Relaxed structures from a DFT study of F on Se's site in free-standing monolayer WSSe (Janus 2H)

They can include metastable forms and reference structures, such as a clean host or a free molecule. Learned potentials proposed many of the starting structures, and made any amorphous part.

A slab (FS36Se35W36, charge -2, net moment 1 μB), relaxed in r2SCAN+rVV10:
108
Lattice="19.4011 0 0 -9.7005 16.8018 0 0 0 19" pbc="T T F"
Se 8.079 4.661 7.745
Se 11.323 4.661 7.745
Se 3.108 1.863 7.814
Se 6.437 1.853 7.751
Se 9.701 1.859 7.75
Se 12.965 1.853 7.751
Se 16.294 1.864 7.814
F 0.001 2.321 7.794
Se -1.599 4.631 7.779
Se 1.601 4.63 7.779
Se 4.834 4.658 7.753
Se 14.568 4.658 7.753
Se 0.001 7.443 7.772
Se -3.219 7.459 7.76
Se 3.22 7.459 7.76
Se 6.463 7.471 7.757
Se 9.701 7.473 7.755
Se 12.94 7.471 7.757
Se -4.852 10.276 7.777
Se -1.616 10.267 7.777
Se 1.617 10.267 7.777
Se 4.854 10.276 7.777
Se 8.087 10.286 7.779
Se 11.316 10.286 7.779
Se -6.491 13.101 7.806
Se -3.25 13.079 7.786
Se 0.001 13.07 7.776
Se 3.251 13.08 7.786
Se 6.492 13.101 7.806
Se 9.701 13.101 7.827
Se -4.906 15.887 7.811
Se -1.632 15.867 7.77
Se 1.633 15.867 7.77
Se 4.907 15.887 7.811
Se -8.169 15.956 7.892
Se 8.171 15.957 7.892
W 8.073 2.789 9.442
W 11.329 2.789 9.442
W 6.463 5.594 9.445
W 9.701 5.595 9.44
W 12.939 5.594 9.445
W 3.2 0.003 9.542
W 6.454 0.006 9.471
W 9.701 0.001 9.455
W 12.948 0.006 9.471
W 16.202 0.003 9.542
W -1.371 2.706 9.481
W 1.372 2.706 9.481
W 4.846 2.81 9.455
W 14.556 2.81 9.455
W 0.001 5.587 9.474
W 3.249 5.601 9.461
W 16.153 5.601 9.461
W -4.838 8.395 9.46
W -1.612 8.392 9.469
W 1.614 8.392 9.469
W 4.839 8.395 9.46
W 8.084 8.401 9.457
W 11.319 8.401 9.457
W -6.466 11.207 9.48
W -3.233 11.204 9.474
W 0.001 11.203 9.472
W 3.234 11.204 9.474
W 6.467 11.207 9.48
W 9.701 11.202 9.49
W -8.085 14.008 9.538
W -4.856 14.01 9.497
W -1.617 14.004 9.472
W 1.619 14.004 9.472
W 4.858 14.01 9.497
W 8.087 14.009 9.538
W 0.001 0.019 9.724
S 3.16 1.938 10.974
S 6.456 1.876 10.989
S 9.701 1.872 10.972
S 12.946 1.876 10.989
S 16.242 1.939 10.974
S -1.621 4.607 10.969
S 1.622 4.607 10.969
S 4.856 4.665 10.981
S 8.085 4.659 10.967
S 11.317 4.659 10.967
S 14.546 4.665 10.982
S -3.228 7.458 10.997
S 0.001 7.453 11.004
S 3.229 7.458 10.997
S 6.465 7.458 10.979
S 9.701 7.456 10.977
S 12.937 7.458 10.979
S -4.846 10.257 10.998
S -1.614 10.263 10.998
S 1.616 10.263 10.998
S 4.847 10.257 10.998
S 8.08 10.254 11.003
S 11.322 10.254 11.003
S 9.701 13.047 11.048
S -6.454 13.053 11.034
S -3.226 13.068 11.009
S 0.001 13.071 11
S 3.228 13.069 11.009
S 6.455 13.053 11.034
S -4.841 15.881 11.03
S -1.615 15.878 10.992
S 1.616 15.878 10.992
S 4.843 15.881 11.03
S -8.047 15.832 11.131
S 8.049 15.833 11.131
S 0.001 1.836 11.255

A slab (FS36Se35W36, charge -2, net moment 1 μB), relaxed in r2SCAN+rVV10:
108
Lattice="19.4011 0 0 -9.7005 16.8018 0 0 0 19" pbc="T T F"
F 0.422 2.116 7.68
Se 3.183 1.863 7.884
Se 6.453 1.856 7.865
Se 9.71 1.863 7.881
Se 12.976 1.861 7.908
Se -1.579 4.561 7.942
Se 1.59 4.622 7.885
Se 14.577 4.643 7.911
Se 4.838 4.66 7.857
Se 8.084 4.661 7.867
Se 11.332 4.659 7.881
Se -3.218 7.436 7.891
Se -0.006 7.43 7.893
Se 3.218 7.461 7.864
Se 6.463 7.47 7.867
Se 9.703 7.469 7.87
Se 12.944 7.46 7.879
Se -4.849 10.268 7.881
Se -1.615 10.257 7.886
Se 1.616 10.265 7.882
Se 4.852 10.278 7.88
Se 8.084 10.284 7.88
Se 11.316 10.28 7.879
Se -6.485 13.097 7.891
Se -3.241 13.074 7.886
Se 0.005 13.07 7.887
Se 3.248 13.083 7.896
Se 6.484 13.108 7.907
Se 9.693 13.103 7.911
Se -4.885 15.881 7.894
Se -1.619 15.868 7.883
Se 1.637 15.874 7.897
Se 4.904 15.899 7.945
Se -8.153 15.953 7.938
Se 16.293 1.875 7.988
Se 8.157 15.976 7.99
W 1.356 2.645 9.489
W 6.458 0.001 9.577
W 9.702 -0.001 9.581
W 12.942 0.001 9.611
W 4.854 2.815 9.56
W 8.075 2.791 9.566
W 11.325 2.795 9.583
W 14.567 2.797 9.629
W -3.222 5.588 9.61
W -0.014 5.576 9.603
W 3.248 5.597 9.559
W 6.46 5.596 9.558
W 9.702 5.598 9.565
W 12.94 5.598 9.584
W -4.843 8.397 9.576
W -1.611 8.392 9.586
W 1.613 8.391 9.575
W 4.838 8.398 9.565
W 8.082 8.403 9.565
W 11.32 8.402 9.569
W -6.466 11.209 9.576
W -3.232 11.201 9.578
W 0 11.2 9.58
W 3.234 11.203 9.58
W 6.467 11.211 9.582
W 9.702 11.208 9.583
W -8.088 14.018 9.61
W -4.854 14.01 9.586
W -1.617 14.001 9.58
W 1.619 14.002 9.589
W 4.856 14.007 9.611
W 8.09 14.018 9.628
W -6.495 16.798 9.605
W 16.196 0.019 9.68
W 0.029 0.068 9.759
W -1.554 2.786 9.762
S 3.14 1.924 11.037
S 1.621 4.555 11.035
S 6.45 1.869 11.1
S 9.693 1.869 11.103
S 12.926 1.871 11.136
S 4.848 4.666 11.091
S 8.078 4.665 11.087
S 11.312 4.669 11.103
S 14.546 4.677 11.132
S -3.233 7.473 11.118
S 0.009 7.457 11.117
S 3.228 7.452 11.1
S 6.462 7.464 11.087
S 9.698 7.466 11.092
S 12.934 7.471 11.102
S -4.85 10.267 11.102
S -1.615 10.266 11.109
S 1.617 10.261 11.105
S 4.849 10.26 11.102
S 8.083 10.263 11.103
S 11.321 10.266 11.102
S -6.462 13.065 11.118
S -3.234 13.069 11.109
S -0.003 13.066 11.111
S 3.228 13.061 11.121
S 6.467 13.059 11.135
S 9.707 13.06 11.131
S -4.853 15.879 11.118
S -1.621 15.871 11.106
S 1.608 15.867 11.122
S 16.153 1.884 11.215
S -1.619 4.694 11.188
S -8.062 15.851 11.188
S 4.843 15.863 11.158
S 8.096 15.85 11.211
S -0.001 1.868 11.32

A slab (FS36Se35W36, charge +1), relaxed in HSE06:
108
Lattice="19.3317 0 0 -9.6658 16.7417 0 0 0 19" pbc="T T F"
Se 6.425 1.86 7.845
Se 9.666 1.86 7.836
Se 12.907 1.86 7.845
Se 4.819 4.644 7.845
Se 8.05 4.649 7.826
Se 11.282 4.649 7.826
Se 14.513 4.644 7.844
Se -3.21 7.428 7.844
Se 3.211 7.428 7.844
Se 6.438 7.44 7.826
Se 9.666 7.443 7.82
Se 12.894 7.44 7.826
Se -4.831 10.235 7.835
Se -1.609 10.223 7.845
Se 1.609 10.223 7.845
Se 4.831 10.234 7.834
Se 8.054 10.24 7.825
Se 11.278 10.24 7.825
Se -6.451 13.042 7.843
Se -3.229 13.031 7.845
Se 0 13.023 7.845
Se 3.229 13.031 7.844
Se 6.452 13.042 7.843
Se 9.666 13.04 7.843
Se -1.621 15.817 7.845
Se 1.621 15.817 7.845
Se 3.156 1.867 7.89
Se 16.176 1.867 7.889
Se -1.581 4.593 7.889
Se 1.582 4.593 7.889
Se 0 7.404 7.869
Se -4.866 15.834 7.869
Se 4.866 15.834 7.869
Se -8.092 15.87 7.888
Se 8.092 15.87 7.888
F 0.001 1.864 8.416
W 6.435 0.009 9.545
W 9.666 0.004 9.533
W 12.897 0.009 9.545
W 4.82 2.791 9.547
W 8.05 2.794 9.527
W 11.282 2.794 9.527
W 14.513 2.792 9.546
W -3.214 5.571 9.546
W 3.215 5.571 9.546
W 6.443 5.582 9.524
W 9.666 5.582 9.516
W 12.889 5.582 9.524
W -4.832 8.368 9.526
W -1.612 8.363 9.545
W 1.612 8.363 9.545
W 4.832 8.368 9.526
W 8.055 8.374 9.515
W 11.278 8.374 9.515
W -6.448 11.167 9.526
W -3.223 11.163 9.533
W 0 11.159 9.537
W 3.224 11.163 9.532
W 6.449 11.167 9.525
W 9.666 11.165 9.523
W -8.062 13.966 9.545
W -4.843 13.958 9.544
W -1.615 13.956 9.537
W 1.615 13.956 9.537
W 4.843 13.958 9.544
W 8.062 13.966 9.545
W 0 0.029 9.632
W 3.191 0.02 9.585
W 16.141 0.02 9.584
W -1.589 2.78 9.633
W 1.59 2.78 9.633
W 0 5.547 9.585
S 8.058 4.657 11.048
S 11.274 4.657 11.048
S 6.449 7.444 11.048
S 9.666 7.444 11.041
S 12.883 7.444 11.048
S 8.057 10.229 11.047
S 11.275 10.229 11.047
S 3.228 1.889 11.118
S 6.446 1.871 11.066
S 9.666 1.869 11.053
S 12.887 1.871 11.065
S 16.104 1.889 11.117
S -1.638 4.645 11.117
S 1.638 4.645 11.117
S 4.842 4.658 11.064
S 14.49 4.658 11.064
S -3.23 7.44 11.065
S 0 7.439 11.08
S 3.23 7.44 11.065
S -4.839 10.231 11.052
S -1.614 10.232 11.062
S 1.614 10.232 11.062
S 4.839 10.231 11.051
S -6.451 13.019 11.064
S -3.225 13.022 11.062
S 0 13.024 11.06
S 3.226 13.022 11.062
S 6.451 13.019 11.064
S 9.666 13.013 11.064
S -8.077 15.796 11.116
S -4.837 15.816 11.08
S -1.611 15.817 11.063
S 1.611 15.817 11.063
S 4.837 15.816 11.079
S 8.077 15.795 11.116
S 0 1.863 11.18

A slab (FS36Se35W36, net moment 1 μB), relaxed in HSE06:
108
Lattice="19.3317 0 0 -9.6658 16.7417 0 0 0 19" pbc="T T F"
Se 6.421 1.857 7.831
Se 9.666 1.859 7.825
Se 12.911 1.857 7.831
Se 4.818 4.649 7.83
Se 14.515 4.649 7.829
Se 8.05 4.65 7.82
Se 11.282 4.65 7.82
Se -3.213 7.441 7.84
Se 3.214 7.441 7.84
Se 6.44 7.445 7.83
Se 9.666 7.446 7.829
Se 12.892 7.445 7.83
Se -4.834 10.238 7.845
Se -1.61 10.231 7.847
Se 1.611 10.231 7.847
Se 4.835 10.238 7.845
Se 8.058 10.242 7.848
Se 11.275 10.242 7.848
Se 0 13.024 7.845
Se -1.621 15.813 7.837
Se 1.621 15.813 7.837
Se 3.149 1.851 7.864
Se 16.183 1.85 7.864
Se -1.591 4.63 7.859
Se 1.592 4.631 7.859
Se 0 7.427 7.856
Se -6.46 13.039 7.867
Se -3.233 13.029 7.851
Se 3.234 13.029 7.851
Se 6.461 13.039 7.867
Se 9.666 13.041 7.89
Se -4.869 15.822 7.87
Se 4.87 15.822 7.87
Se -8.115 15.864 7.934
Se 8.115 15.864 7.934
F 0.001 2.186 8.252
W 6.437 0.006 9.535
W 9.666 0.003 9.523
W 12.895 0.006 9.535
W 4.809 2.793 9.524
W 8.048 2.792 9.514
W 11.284 2.792 9.514
W 14.523 2.793 9.524
W -3.215 5.579 9.532
W 3.216 5.579 9.533
W 6.44 5.579 9.517
W 9.666 5.578 9.514
W 12.892 5.579 9.517
W -4.83 8.368 9.53
W -1.61 8.369 9.541
W 1.611 8.369 9.541
W 4.83 8.368 9.53
W 8.053 8.369 9.527
W 11.279 8.369 9.527
W -6.443 11.161 9.545
W -3.221 11.163 9.54
W 0 11.163 9.539
W 3.222 11.163 9.54
W 6.443 11.161 9.545
W -1.613 13.956 9.536
W 1.613 13.956 9.536
W 3.201 0.017 9.585
W 16.131 0.017 9.585
W -1.565 2.793 9.571
W 1.566 2.794 9.571
W 0.001 5.569 9.56
W 9.666 11.157 9.553
W -8.046 13.952 9.59
W -4.838 13.953 9.555
W 4.838 13.953 9.555
W 8.046 13.952 9.59
W 9.666 16.658 9.748
S 6.435 1.873 11.047
S 9.666 1.868 11.04
S 12.897 1.873 11.047
S 8.054 4.65 11.04
S 11.278 4.65 11.04
S 4.834 4.652 11.049
S 14.498 4.651 11.049
S 9.666 7.432 11.047
S 0 1.851 11.126
S 3.204 1.904 11.081
S 16.128 1.904 11.081
S -1.626 4.641 11.083
S 1.627 4.641 11.084
S -3.224 7.437 11.061
S 0 7.443 11.073
S 3.224 7.438 11.061
S 6.444 7.433 11.05
S 12.889 7.433 11.05
S -4.829 10.223 11.063
S -1.61 10.232 11.065
S 1.611 10.232 11.065
S 4.83 10.223 11.063
S 8.051 10.217 11.067
S 11.281 10.217 11.067
S -6.428 13.003 11.091
S -3.216 13.022 11.069
S 0 13.027 11.061
S 3.216 13.022 11.069
S 6.428 13.003 11.091
S 9.666 13.001 11.098
S -4.823 15.821 11.078
S -1.609 15.822 11.055
S 1.609 15.822 11.055
S 4.823 15.821 11.078
S -8 15.767 11.18
S 8.001 15.767 11.18

A slab (FS36Se35W36, net moment 1 μB), relaxed in HSE06:
108
Lattice="19.3317 0 0 -9.6658 16.7417 0 0 0 19" pbc="T T F"
Se 6.435 1.855 7.842
Se 9.668 1.859 7.842
Se 4.821 4.639 7.833
Se 8.052 4.646 7.829
Se 11.284 4.649 7.841
Se 3.206 7.424 7.834
Se 6.438 7.438 7.822
Se 9.667 7.441 7.826
Se 12.893 7.436 7.841
Se -4.831 10.23 7.841
Se -1.612 10.22 7.848
Se 1.606 10.223 7.838
Se 4.83 10.233 7.827
Se 8.055 10.238 7.822
Se 11.28 10.236 7.829
Se -6.443 13.032 7.842
Se -3.225 13.025 7.846
Se 0 13.022 7.843
Se 3.226 13.03 7.838
Se 6.451 13.044 7.834
Se 9.67 13.038 7.833
Se -1.615 15.813 7.846
Se 1.62 15.818 7.848
Se 3.191 1.855 7.864
Se 12.908 1.866 7.861
Se 16.185 1.886 7.932
Se -1.596 4.573 7.932
Se 1.565 4.592 7.867
Se 14.514 4.642 7.882
Se -3.216 7.421 7.861
Se -0.01 7.406 7.869
Se -8.066 15.841 7.864
Se -4.849 15.821 7.859
Se 4.858 15.838 7.869
Se 8.083 15.881 7.867
F 0.28 1.699 8.259
W 6.44 0.002 9.542
W 9.665 0 9.537
W 4.826 2.787 9.536
W 8.049 2.791 9.529
W 11.273 2.791 9.539
W 3.211 5.56 9.527
W 6.439 5.579 9.519
W 9.661 5.582 9.524
W 12.881 5.585 9.546
W -4.835 8.374 9.539
W 1.61 8.364 9.535
W 4.829 8.365 9.517
W 8.051 8.373 9.514
W 11.274 8.375 9.523
W -6.447 11.167 9.529
W -3.222 11.162 9.537
W 0.001 11.159 9.534
W 3.223 11.161 9.524
W 6.447 11.168 9.517
W 9.665 11.167 9.519
W -8.055 13.96 9.536
W -4.836 13.954 9.542
W -1.612 13.952 9.538
W 1.614 13.953 9.534
W 4.839 13.956 9.535
W 8.067 13.972 9.527
W 0.022 0.04 9.576
W 3.209 0.008 9.565
W 12.889 0.006 9.552
W 16.132 0.011 9.585
W 1.588 2.752 9.576
W 14.491 2.785 9.584
W -3.22 5.591 9.584
W 0.001 5.557 9.585
W -1.615 8.368 9.552
W 17.644 2.835 9.748
S 8.048 4.655 11.049
S 3.226 7.429 11.049
S 6.442 7.442 11.042
S 9.658 7.446 11.045
S 4.837 10.229 11.042
S 8.053 10.233 11.042
S 11.27 10.235 11.049
S 6.456 13.024 11.049
S -0.014 1.868 11.129
S 3.219 1.88 11.089
S 6.442 1.865 11.063
S 9.657 1.863 11.06
S 12.861 1.859 11.086
S 1.636 4.616 11.084
S 4.833 4.653 11.053
S 11.262 4.656 11.061
S 14.477 4.663 11.091
S 0.009 7.447 11.077
S -3.234 7.466 11.086
S 12.876 7.452 11.061
S -4.84 10.238 11.059
S -1.61 10.237 11.066
S 1.617 10.23 11.055
S -6.449 13.021 11.063
S -3.222 13.022 11.064
S 0.003 13.02 11.06
S 3.226 13.017 11.055
S 9.664 13.02 11.052
S -8.073 15.805 11.089
S -4.832 15.812 11.076
S -1.611 15.812 11.064
S 1.607 15.809 11.066
S 4.832 15.801 11.077
S 8.097 15.807 11.084
S 16.037 1.838 11.178
S -1.628 4.725 11.178

A slab (FS36Se35W36, charge -1), relaxed in HSE06:
108
Lattice="19.3317 0 0 -9.6658 16.7417 0 0 0 19" pbc="T T F"
Se 3.128 1.825 7.847
Se 16.204 1.825 7.847
Se 6.411 1.851 7.824
Se 9.666 1.855 7.816
Se 12.922 1.851 7.824
Se 4.811 4.646 7.813
Se 8.048 4.646 7.811
Se 11.284 4.646 7.811
Se 14.521 4.646 7.813
Se -3.211 7.44 7.831
Se 0 7.428 7.841
Se 3.212 7.44 7.831
Se 6.438 7.444 7.823
Se 9.666 7.444 7.821
Se 12.894 7.444 7.823
Se -4.836 10.24 7.84
Se -1.611 10.232 7.842
Se 1.611 10.232 7.842
Se 4.836 10.24 7.841
Se 8.058 10.244 7.844
Se 11.274 10.244 7.844
Se -3.236 13.028 7.849
Se 0 13.023 7.84
Se 3.237 13.028 7.849
Se -1.624 15.81 7.833
Se 1.624 15.81 7.833
Se -1.595 4.622 7.856
Se 1.596 4.622 7.855
Se -6.467 13.047 7.867
Se 6.467 13.047 7.867
Se 9.666 13.046 7.889
Se -4.879 15.817 7.869
Se 4.879 15.817 7.869
Se -8.139 15.889 7.946
Se 8.139 15.889 7.946
F 0.001 2.352 7.987
W 6.431 0 9.528
W 9.666 0.001 9.515
W 12.901 0 9.529
W -1.493 2.733 9.53
W 1.494 2.733 9.529
W 4.796 2.798 9.507
W 8.044 2.787 9.503
W 11.288 2.787 9.503
W 14.536 2.797 9.508
W -3.223 5.579 9.523
W 0 5.572 9.539
W 3.223 5.579 9.523
W 6.435 5.573 9.506
W 9.666 5.574 9.503
W 12.897 5.573 9.506
W -4.827 8.368 9.522
W -1.607 8.367 9.532
W 1.608 8.367 9.532
W 4.827 8.368 9.522
W 8.053 8.366 9.519
W 11.279 8.366 9.519
W -6.443 11.162 9.541
W -3.222 11.161 9.535
W 0 11.163 9.534
W 3.222 11.161 9.535
W 6.444 11.162 9.541
W 9.666 11.156 9.55
W -1.613 13.954 9.532
W 1.613 13.954 9.532
W -8.054 13.953 9.593
W -4.839 13.952 9.555
W 4.839 13.952 9.555
W 8.054 13.953 9.593
W -6.469 16.739 9.59
W 6.469 16.739 9.591
W 0 -0.001 9.766
S 6.422 1.874 11.031
S 9.666 1.867 11.029
S 12.91 1.874 11.031
S -1.613 4.607 11.042
S 1.614 4.607 11.042
S 4.83 4.644 11.038
S 8.052 4.645 11.027
S 11.28 4.645 11.027
S 14.502 4.644 11.038
S 6.441 7.428 11.039
S 9.666 7.427 11.037
S 12.891 7.428 11.039
S -1.61 15.822 11.048
S 1.61 15.821 11.048
S 3.174 1.905 11.051
S 16.158 1.905 11.052
S -3.22 7.434 11.053
S 0 7.435 11.064
S 3.221 7.434 11.053
S -4.83 10.221 11.057
S -1.61 10.229 11.058
S 1.61 10.229 11.058
S 4.83 10.221 11.057
S 8.051 10.213 11.061
S 11.281 10.213 11.061
S -6.432 13.003 11.09
S -3.215 13.02 11.066
S 0 13.026 11.057
S 3.215 13.02 11.066
S 6.432 13.003 11.09
S 9.666 12.997 11.098
S -4.822 15.817 11.082
S 4.822 15.817 11.082
S 0.001 1.87 11.189
S -8.015 15.775 11.175
S 8.015 15.775 11.175

A slab (FS36Se35W36, charge +1), relaxed in rev-vdW-DF2:
108
Lattice="19.4273 0 0 -9.7137 16.8245 0 0 0 19" pbc="T T F"
Se 6.456 1.868 7.825
Se 9.713 1.868 7.816
Se 12.971 1.868 7.823
Se 4.843 4.666 7.824
Se 8.09 4.67 7.809
Se 11.337 4.67 7.808
Se 14.584 4.666 7.822
Se 0 7.439 7.847
Se -3.227 7.462 7.823
Se 3.227 7.462 7.824
Se 6.471 7.475 7.809
Se 9.714 7.478 7.804
Se 12.957 7.476 7.808
Se -4.855 10.283 7.816
Se -1.617 10.272 7.825
Se 1.617 10.272 7.825
Se 4.855 10.282 7.816
Se 8.094 10.287 7.808
Se 11.333 10.287 7.809
Se -6.484 13.103 7.824
Se -3.246 13.093 7.826
Se 0 13.086 7.825
Se 3.245 13.092 7.825
Se 6.484 13.103 7.823
Se 9.714 13.101 7.823
Se -4.891 15.909 7.848
Se -1.629 15.893 7.825
Se 1.628 15.893 7.825
Se 4.891 15.909 7.847
Se 3.167 1.874 7.868
Se 16.261 1.874 7.866
Se -1.587 4.61 7.866
Se 1.588 4.609 7.867
Se -8.134 15.949 7.868
Se 8.135 15.949 7.867
F 0 1.87 8.392
W 6.466 0.007 9.546
W 9.714 0.002 9.535
W 12.961 0.007 9.545
W 4.842 2.804 9.547
W 8.089 2.806 9.53
W 11.338 2.806 9.529
W 14.586 2.804 9.545
W -3.23 5.595 9.545
W 3.23 5.595 9.546
W 6.475 5.608 9.527
W 9.714 5.608 9.521
W 12.953 5.608 9.526
W -1.62 8.401 9.545
W 1.62 8.401 9.545
W 4.856 8.407 9.529
W 8.094 8.412 9.521
W 11.333 8.412 9.521
W 14.571 8.407 9.529
W -3.24 11.215 9.535
W 0 11.212 9.539
W 3.24 11.215 9.535
W 6.48 11.22 9.529
W 9.713 11.218 9.527
W 12.947 11.22 9.529
W -8.102 14.034 9.546
W -4.867 14.025 9.546
W -1.623 14.023 9.539
W 1.623 14.023 9.538
W 4.867 14.026 9.545
W 8.102 14.034 9.545
W 0 0.027 9.633
W 3.206 0.018 9.585
W 16.221 0.018 9.584
W -1.595 2.79 9.632
W 1.595 2.791 9.634
W 0 5.572 9.584
S 3.243 1.896 11.133
S 6.475 1.878 11.082
S 9.714 1.875 11.07
S 12.953 1.878 11.08
S 16.185 1.895 11.131
S -1.644 4.664 11.131
S 1.644 4.665 11.132
S 4.864 4.678 11.081
S 8.097 4.677 11.067
S 11.331 4.677 11.067
S 14.563 4.678 11.079
S -3.245 7.472 11.08
S 0 7.472 11.095
S 3.245 7.473 11.081
S 6.48 7.478 11.067
S 9.714 7.478 11.062
S 12.948 7.477 11.067
S -4.862 10.278 11.07
S -1.622 10.279 11.079
S 1.622 10.279 11.079
S 4.862 10.279 11.07
S 8.097 10.278 11.067
S 11.33 10.278 11.067
S -6.484 13.082 11.081
S -3.242 13.084 11.08
S 0 13.086 11.078
S 3.242 13.085 11.079
S 6.484 13.082 11.08
S 9.713 13.077 11.081
S -8.115 15.873 11.132
S -4.861 15.892 11.096
S -1.62 15.894 11.08
S 1.62 15.894 11.079
S 4.862 15.893 11.094
S 8.115 15.873 11.131
S 0 1.869 11.195

A slab (FS36Se35W36, net moment 1 μB), relaxed in rev-vdW-DF2:
108
Lattice="19.4273 0 0 -9.7137 16.8245 0 0 0 19" pbc="T T F"
Se 6.451 1.865 7.821
Se 9.714 1.867 7.814
Se 12.977 1.865 7.821
Se 4.84 4.669 7.817
Se 8.089 4.671 7.807
Se 11.338 4.671 7.807
Se 14.588 4.669 7.817
Se -3.228 7.474 7.825
Se 0 7.458 7.842
Se 3.229 7.474 7.825
Se 6.471 7.479 7.814
Se 9.714 7.48 7.812
Se 12.957 7.479 7.814
Se -4.858 10.287 7.827
Se -1.618 10.28 7.831
Se 1.618 10.28 7.831
Se 4.858 10.287 7.827
Se 8.097 10.291 7.827
Se 11.331 10.291 7.827
Se -6.492 13.105 7.847
Se -3.25 13.094 7.836
Se 0 13.088 7.831
Se 3.249 13.094 7.836
Se 6.492 13.105 7.847
Se -1.63 15.891 7.826
Se 1.63 15.891 7.826
Se 3.16 1.857 7.854
Se 16.267 1.857 7.854
Se -1.598 4.642 7.851
Se 1.598 4.643 7.851
Se 9.714 13.105 7.866
Se -4.897 15.902 7.86
Se 4.897 15.902 7.86
Se -8.157 15.951 7.914
Se 8.156 15.951 7.913
F 0.001 2.174 8.231
W 6.467 0.004 9.545
W 9.714 0.002 9.533
W 12.96 0.004 9.546
W 4.831 2.806 9.534
W 8.087 2.805 9.525
W 11.341 2.805 9.524
W 14.596 2.806 9.534
W -3.231 5.606 9.541
W 3.231 5.606 9.542
W 6.471 5.606 9.525
W 9.714 5.605 9.521
W 12.956 5.606 9.525
W -4.854 8.409 9.535
W -1.618 8.408 9.547
W 1.619 8.408 9.547
W 4.854 8.409 9.535
W 8.093 8.41 9.53
W 11.334 8.409 9.53
W -6.476 11.217 9.547
W -3.238 11.217 9.544
W 0 11.217 9.545
W 3.238 11.217 9.544
W 6.476 11.216 9.547
W -1.622 14.024 9.544
W 1.621 14.024 9.544
W 3.21 0.012 9.597
W 16.217 0.011 9.598
W -1.57 2.797 9.586
W 1.571 2.798 9.586
W 0 5.592 9.57
W 9.714 11.212 9.553
W -8.09 14.021 9.589
W -4.864 14.021 9.562
W 4.864 14.021 9.562
W 8.09 14.021 9.589
W 9.712 16.77 9.738
S 3.219 1.91 11.109
S 6.466 1.881 11.073
S 9.714 1.877 11.065
S 12.962 1.882 11.073
S 16.209 1.91 11.108
S -1.634 4.662 11.109
S 1.634 4.663 11.11
S 4.858 4.675 11.074
S 8.094 4.673 11.063
S 11.334 4.673 11.063
S 14.57 4.675 11.074
S -3.241 7.474 11.083
S 0 7.478 11.095
S 3.241 7.475 11.083
S 6.476 7.471 11.07
S 9.714 7.47 11.067
S 12.952 7.471 11.07
S -4.855 10.274 11.082
S -1.619 10.281 11.086
S 1.619 10.281 11.086
S 4.855 10.274 11.082
S 8.092 10.268 11.084
S 11.335 10.268 11.084
S -6.466 13.067 11.109
S -3.234 13.085 11.09
S 0 13.089 11.083
S 3.234 13.085 11.09
S 6.466 13.067 11.109
S 9.714 13.064 11.113
S -4.851 15.896 11.103
S -1.618 15.898 11.08
S 1.617 15.898 11.08
S 4.851 15.896 11.104
S 0 1.862 11.162
S -8.061 15.846 11.192
S 8.061 15.846 11.193

A slab (FS36Se35W36, charge -1), relaxed in rev-vdW-DF2:
108
Lattice="19.4273 0 0 -9.7137 16.8245 0 0 0 19" pbc="T T F"
Se 3.136 1.845 7.805
Se 16.292 1.844 7.806
Se 6.442 1.862 7.779
Se 9.714 1.866 7.771
Se 12.986 1.862 7.779
Se -1.596 4.622 7.817
Se 1.597 4.623 7.817
Se 4.835 4.668 7.769
Se 8.087 4.67 7.765
Se 11.34 4.67 7.764
Se 14.593 4.668 7.768
Se -3.224 7.471 7.782
Se 0 7.456 7.794
Se 3.225 7.471 7.782
Se 6.469 7.48 7.774
Se 9.714 7.482 7.771
Se 12.958 7.48 7.774
Se -4.859 10.29 7.79
Se -1.618 10.28 7.794
Se 1.618 10.28 7.794
Se 4.859 10.29 7.79
Se 8.097 10.296 7.791
Se 11.331 10.296 7.791
Se -6.498 13.116 7.813
Se -3.252 13.095 7.8
Se 0 13.088 7.792
Se 3.252 13.095 7.8
Se 6.498 13.116 7.813
Se 9.714 13.115 7.831
Se -4.904 15.902 7.82
Se -1.632 15.891 7.787
Se 1.632 15.891 7.787
Se 4.903 15.901 7.82
F 0.001 2.322 7.877
Se -8.176 15.978 7.889
Se 8.175 15.978 7.888
W 6.462 0.002 9.504
W 9.714 0.003 9.491
W 12.965 0.002 9.504
W -1.47 2.709 9.516
W 1.47 2.71 9.515
W 4.825 2.815 9.487
W 8.084 2.801 9.479
W 11.344 2.801 9.479
W 14.602 2.815 9.487
W 0 5.594 9.516
W 3.242 5.605 9.5
W 6.467 5.603 9.481
W 9.714 5.604 9.477
W 12.961 5.602 9.481
W 16.186 5.605 9.5
W -4.849 8.409 9.494
W -1.615 8.405 9.505
W 1.615 8.405 9.505
W 4.849 8.409 9.494
W 8.093 8.41 9.49
W 11.335 8.411 9.49
W -6.476 11.222 9.509
W -3.238 11.218 9.506
W 0 11.217 9.506
W 3.238 11.218 9.506
W 6.476 11.221 9.509
W 9.714 11.217 9.516
W -4.864 14.026 9.525
W -1.621 14.024 9.505
W 1.621 14.024 9.505
W 4.864 14.025 9.525
W 3.21 0.004 9.563
W 16.217 0.004 9.563
W -8.097 14.03 9.557
W 8.097 14.029 9.557
W -0.001 0.043 9.717
S 3.186 1.916 11.042
S 6.456 1.883 11.026
S 9.714 1.878 11.021
S 12.972 1.883 11.026
S 16.241 1.916 11.042
S -1.621 4.616 11.025
S 1.621 4.616 11.025
S 4.857 4.67 11.032
S 8.092 4.671 11.017
S 11.335 4.671 11.017
S 14.571 4.67 11.031
S -3.236 7.471 11.043
S 3.236 7.471 11.043
S 6.474 7.469 11.026
S 9.714 7.468 11.024
S 12.954 7.469 11.026
S -4.855 10.274 11.042
S -1.618 10.278 11.045
S 1.618 10.278 11.045
S 4.855 10.274 11.042
S 8.092 10.269 11.044
S 11.336 10.269 11.044
S 0 13.09 11.045
S -1.618 15.9 11.038
S 1.618 15.9 11.038
S 0 7.468 11.053
S -6.468 13.073 11.072
S -3.234 13.086 11.051
S 3.234 13.085 11.052
S 6.468 13.073 11.072
S 9.714 13.068 11.079
S -4.85 15.898 11.07
S 4.85 15.897 11.07
S 0 1.873 11.236
S -8.074 15.865 11.151
S 8.074 15.864 11.151
